Relaxed surfaces of SeSc5Bi4 (R-3m)

Miller indices refer to the conventional cell with roughly a = 4.2 Å, c = 50.3 Å. A slab's termination, or an adsorbate's site, needn't be the most stable one. Unless it was free, the lattice is the bulk crystal's, which may come from another functional.

A (1 0 -1 10) slab (16 Bi, 20 Sc and 4 Se atoms), relaxed in r2SCAN+rVV10 with the first 20 atoms held:
40
Lattice="4.1479 0 0 0 20.8133 0 0 0 23.9648" pbc="T T F"
Bi 0 12.651 10.419
Sc 2.074 14.777 10.388
Bi 0 4.146 10.546
Sc 2.074 6.273 10.513
Bi 0 8.401 10.481
Sc 2.074 10.525 10.45
Se 0 16.68 10.513
Sc 2.074 2.021 10.576
Sc 2.074 18.583 10.638
Bi 0 20.709 10.607
Sc 0 16.843 13.326
Bi 2.074 10.468 13.419
Sc 0 12.592 13.389
Bi 2.074 14.717 13.358
Bi 2.074 1.963 13.545
Sc 0 4.088 13.514
Bi 2.074 6.212 13.484
Sc 0 8.34 13.452
Se 2.074 18.747 13.452
Sc 0 20.65 13.577
Bi 2.074 10.6 7.275
Bi 2.074 2.05 7.422
Bi 2.074 6.303 7.363
Bi 2.074 18.643 7.445
Sc 0 8.429 7.607
Sc 0 12.706 7.622
Se 2.074 14.685 7.586
Sc 0 4.173 7.672
Sc 0 20.766 7.751
Sc 0 16.617 7.902
Sc 2.074 18.81 16.063
Sc 2.074 14.66 16.214
Sc 2.074 1.908 16.343
Sc 2.074 10.44 16.293
Sc 2.074 6.184 16.357
Se 0 20.741 16.378
Bi 0 12.563 16.543
Bi 0 16.784 16.52
Bi 0 8.311 16.602
Bi 0 4.013 16.69

A (1 0 -1 13) slab (32 Bi, 40 Sc and 8 Se atoms), relaxed in r2SCAN+rVV10:
80
Lattice="8.2959 0 0 -2.074 23.0678 0 0 0 25.5042" pbc="T T F"
Se 6.223 22.8 7.58
Bi 6.221 18.729 7.742
Bi 2.075 19.107 7.683
Sc -0.284 20.898 8.001
Sc 4.432 20.9 8.001
Bi 2.072 14.69 8.206
Bi 6.224 14.762 8.232
Sc 0.092 16.832 8.388
Sc 4.056 16.827 8.387
Bi 2.084 10.532 8.711
Bi 6.212 10.511 8.706
Sc 4.174 12.667 8.85
Sc -0.026 12.661 8.863
Bi 2.079 6.332 9.341
Bi 6.218 6.338 9.343
Sc 0.007 8.459 9.272
Sc 4.142 8.479 9.45
Sc 0.001 0.529 10.181
Se 2.087 2.509 10.23
Se 6.209 2.509 10.23
Sc -0.002 4.408 10.165
Sc 4.15 4.432 10.191
Sc 4.147 0.756 10.629
Bi 0.051 21.568 10.749
Bi 4.097 21.569 10.748
Sc 2.075 19.366 10.785
Sc 6.22 19.355 10.857
Bi 0.001 17.274 11.238
Bi 4.146 17.269 11.239
Sc 2.068 15.129 11.284
Sc 6.228 15.125 11.282
Sc 2.084 10.905 11.749
Bi 0.001 13.032 11.734
Bi 4.147 13.032 11.72
Sc 6.211 10.905 11.751
Bi 0 8.807 12.083
Bi 4.148 8.837 12.318
Sc 2.082 6.696 12.467
Sc 6.213 6.695 12.467
Se 0 4.847 12.737
Se 4.148 4.849 12.767
Sc 2.066 3 13.037
Sc 6.23 3.001 13.037
Bi 0 0.859 13.186
Bi 4.148 0.889 13.421
Bi 2.073 19.732 13.771
Bi 6.223 19.732 13.784
Sc -0.01 21.859 13.755
Sc 4.158 21.859 13.753
Sc 0.006 17.635 14.22
Sc 4.142 17.639 14.222
Bi 2.073 15.49 14.266
Bi 6.223 15.495 14.266
Sc 4.15 13.409 14.647
Sc -0.001 13.398 14.719
Bi 2.023 11.196 14.755
Bi 6.273 11.195 14.756
Sc 0.001 8.94 14.875
Sc -0.002 5.264 15.313
Sc 4.15 5.288 15.339
Se 2.061 7.187 15.274
Se 6.235 7.187 15.274
Sc 4.147 9.167 15.323
Sc 0.006 1.217 16.055
Sc 4.141 1.237 16.233
Bi 2.069 3.364 16.163
Bi 6.226 3.358 16.161
Sc 2.1 20.103 16.641
Sc 6.196 20.097 16.655
Bi -0.01 22.232 16.793
Bi 4.158 22.253 16.798
Sc 1.982 15.932 17.116
Sc 6.314 15.937 17.117
Bi 4.146 18.002 17.272
Bi 0.002 18.074 17.299
Sc 2.358 11.866 17.503
Sc 5.938 11.864 17.503
Bi -0.001 13.657 17.821
Bi 4.149 14.035 17.762
Se 4.146 9.964 17.924

A (10-17) slab (32 Bi, 40 Sc and 8 Se atoms), relaxed in r2SCAN+rVV10:
80
Lattice="8.2959 0 0 -2.074 18.9755 0 0 0 27.7911" pbc="T T F"
Se 0.001 0.347 7.704
Bi 4.148 3.866 7.92
Bi -0.001 4.234 8.037
Sc 1.825 2.11 8.297
Sc 6.471 2.108 8.298
Bi 0.002 8.187 8.454
Bi 4.146 8.256 8.484
Sc 2.171 6.122 8.564
Sc 6.124 6.124 8.564
Bi -0.008 12.402 9.104
Bi 4.155 12.375 9.114
Sc 6.251 10.248 9.172
Sc 2.045 10.257 9.17
Sc 2.082 14.386 9.832
Sc 6.213 14.421 9.805
Bi 0.048 16.564 9.766
Bi 4.1 16.571 9.763
Sc 6.225 18.544 10.294
Sc 2.071 18.579 10.581
Se 2.072 1.573 10.847
Se 6.223 1.572 10.848
Sc 4.148 3.471 11.096
Sc 0 3.479 11.181
Bi 2.081 5.583 11.369
Bi 6.215 5.583 11.368
Sc 0 7.713 11.486
Sc 4.148 7.699 11.571
Bi 2.074 9.764 12.024
Bi 6.221 9.764 12.026
Sc 0.001 11.892 12.149
Sc 4.147 11.89 12.154
Bi 2.075 13.949 12.688
Bi 6.221 13.954 12.662
Sc -0.006 16.08 12.806
Sc 4.154 16.081 12.805
Bi 6.222 18.153 13.257
Bi 2.073 18.14 13.385
Sc 2.06 1.32 13.553
Sc 6.235 1.32 13.554
Se 0 3.173 13.931
Se 4.148 3.173 13.86
Sc 2.088 5.027 14.238
Sc 6.209 5.027 14.237
Bi 0.001 7.183 14.406
Bi 4.148 7.169 14.534
Sc 2.08 9.243 14.985
Sc 6.216 9.241 14.986
Bi -0.001 11.373 15.103
Bi 4.149 11.369 15.129
Sc 2.073 13.431 15.642
Sc 6.223 13.432 15.637
Bi 0 15.559 15.767
Bi 4.148 15.558 15.765
Sc 6.222 17.624 16.22
Sc 2.074 17.609 16.305
Bi 2.067 0.764 16.422
Bi 6.229 0.764 16.423
Sc 4.148 2.868 16.61
Sc 0 2.876 16.695
Se 2.076 4.774 16.944
Se 6.22 4.775 16.943
Sc 0.003 6.743 17.21
Sc 4.145 6.779 17.497
Bi 2.026 8.758 18.025
Bi 6.27 8.751 18.028
Sc -0.008 10.937 17.959
Sc 4.156 10.901 17.986
Sc 0.029 15.065 18.621
Sc 4.119 15.075 18.619
Bi 2.082 12.921 18.687
Bi 6.215 12.947 18.677
Sc 1.977 0.225 19.227
Sc 6.319 0.223 19.227
Bi 2.072 17.135 19.337
Bi 6.224 17.066 19.307
Sc 2.323 4.237 19.494
Sc 5.973 4.239 19.493
Bi 4.149 2.113 19.755
Bi 0 2.481 19.871
Se 4.147 6 20.087

A (1 0 -1 13) slab (16 Bi, 20 Sc and 4 Se atoms), relaxed in r2SCAN+rVV10 with the first 15 atoms held:
40
Lattice="4.1479 0 0 -2.074 23.0678 0 0 0 25.3858" pbc="T T F"
Sc 2.074 19.379 10.823
Bi 0 17.276 11.123
Sc 2.074 15.17 11.427
Bi 0 13.064 11.73
Sc 2.074 10.961 12.031
Bi 0 8.856 12.332
Sc 2.074 6.752 12.634
Se 0 4.848 12.752
Sc 2.074 2.944 12.87
Bi 0 0.84 13.172
Sc 0 21.803 13.474
Bi 2.074 19.7 13.774
Sc 0 17.594 14.078
Bi 2.074 15.488 14.381
Sc 0 13.385 14.682
Se 2.074 22.965 7.59
Bi 2.074 19.029 7.734
Sc 0 21.264 7.81
Bi 2.074 14.782 8.313
Sc 0 16.943 8.27
Bi 2.074 10.584 8.916
Sc 0 12.714 8.878
Bi 2.074 6.423 9.464
Sc 0 8.542 9.492
Sc 0 0.593 10.128
Se 2.074 2.549 10.131
Sc 0 4.474 10.165
Bi 0 21.525 10.625
Bi 2.074 11.171 15.035
Sc 0 8.963 15.136
Sc 0 5.25 15.329
Se 2.074 7.151 15.421
Sc 0 1.211 16.011
Bi 2.074 3.309 16.052
Sc 2.074 20.182 16.602
Bi 0 22.26 16.618
Sc 2.074 16.118 17.184
Bi 0 18.147 17.216
Sc 2.074 12.185 17.66
Bi 0 14.067 17.908

A (10-17) slab (16 Bi, 20 Sc and 4 Se atoms), relaxed in r2SCAN+rVV10 with the first 15 atoms held:
40
Lattice="4.1479 0 0 -2.074 18.9755 0 0 0 27.3727" pbc="T T F"
Bi 2.074 5.553 11.389
Sc 0 7.657 11.688
Bi 2.074 9.761 11.987
Sc 0 11.868 12.284
Bi 2.074 13.975 12.581
Sc 0 16.078 12.88
Bi 2.074 18.183 13.179
Sc 2.074 1.312 13.477
Se 0 3.173 13.896
Sc 2.074 5.035 14.314
Bi 0 7.14 14.612
Sc 2.074 9.244 14.911
Bi 0 11.348 15.21
Sc 2.074 13.455 15.507
Bi 0 15.562 15.804
Se 0 0.325 7.713
Bi 0 4.067 8.015
Sc 2.074 1.934 8.155
Sc 2.074 6.081 8.572
Bi 0 8.191 8.582
Sc 2.074 10.214 9.147
Bi 0 12.334 9.17
Sc 2.074 14.357 9.741
Bi 0 16.472 9.802
Sc 2.074 18.505 10.203
Se 2.074 1.587 10.775
Sc 0 3.501 11.09
Sc 2.074 17.659 16.175
Bi 2.074 0.79 16.372
Sc 0 2.892 16.703
Se 2.074 4.756 16.929
Sc 0 6.67 17.448
Bi 2.074 8.695 18.109
Sc 0 10.886 18.06
Bi 2.074 12.96 18.621
Sc 0 15.11 18.647
Sc 2.074 0.336 19.199
Bi 2.074 17.189 19.256
Sc 2.074 4.424 19.473
Bi 0 2.441 19.838

A (10-14) slab (12 Bi, 15 Sc and 3 Se atoms), relaxed in r2SCAN+rVV10:
30
Lattice="4.1479 0 0 0 17.6849 0 0 0 27.2309" pbc="T T F"
Bi 2.074 1.198 7.811
Sc 0 17.088 8.278
Sc 0 3.055 8.943
Bi 2.074 5.056 9.258
Sc 0 6.934 10.234
Se 0 15.787 10.404
Bi 2.074 8.974 10.651
Sc 2.074 17.528 11.04
Bi 0 1.908 11.563
Sc 0 10.837 11.645
Bi 2.074 12.885 12.083
Sc 2.074 3.891 12.25
Bi 0 5.895 12.9
Sc 0 14.846 12.919
Sc 2.074 7.87 13.615
Se 2.074 16.712 13.615
Sc 0 0.893 14.312
Bi 0 9.844 14.331
Sc 2.074 11.848 14.981
Bi 2.074 2.854 15.148
Sc 0 4.902 15.586
Bi 0 13.831 15.668
Sc 2.074 15.896 16.19
Bi 2.074 6.765 16.579
Se 0 17.637 16.827
Sc 0 8.805 16.997
Bi 2.074 10.683 17.973
Sc 0 12.684 18.288
Sc 0 16.336 18.953
Bi 2.074 14.541 19.42
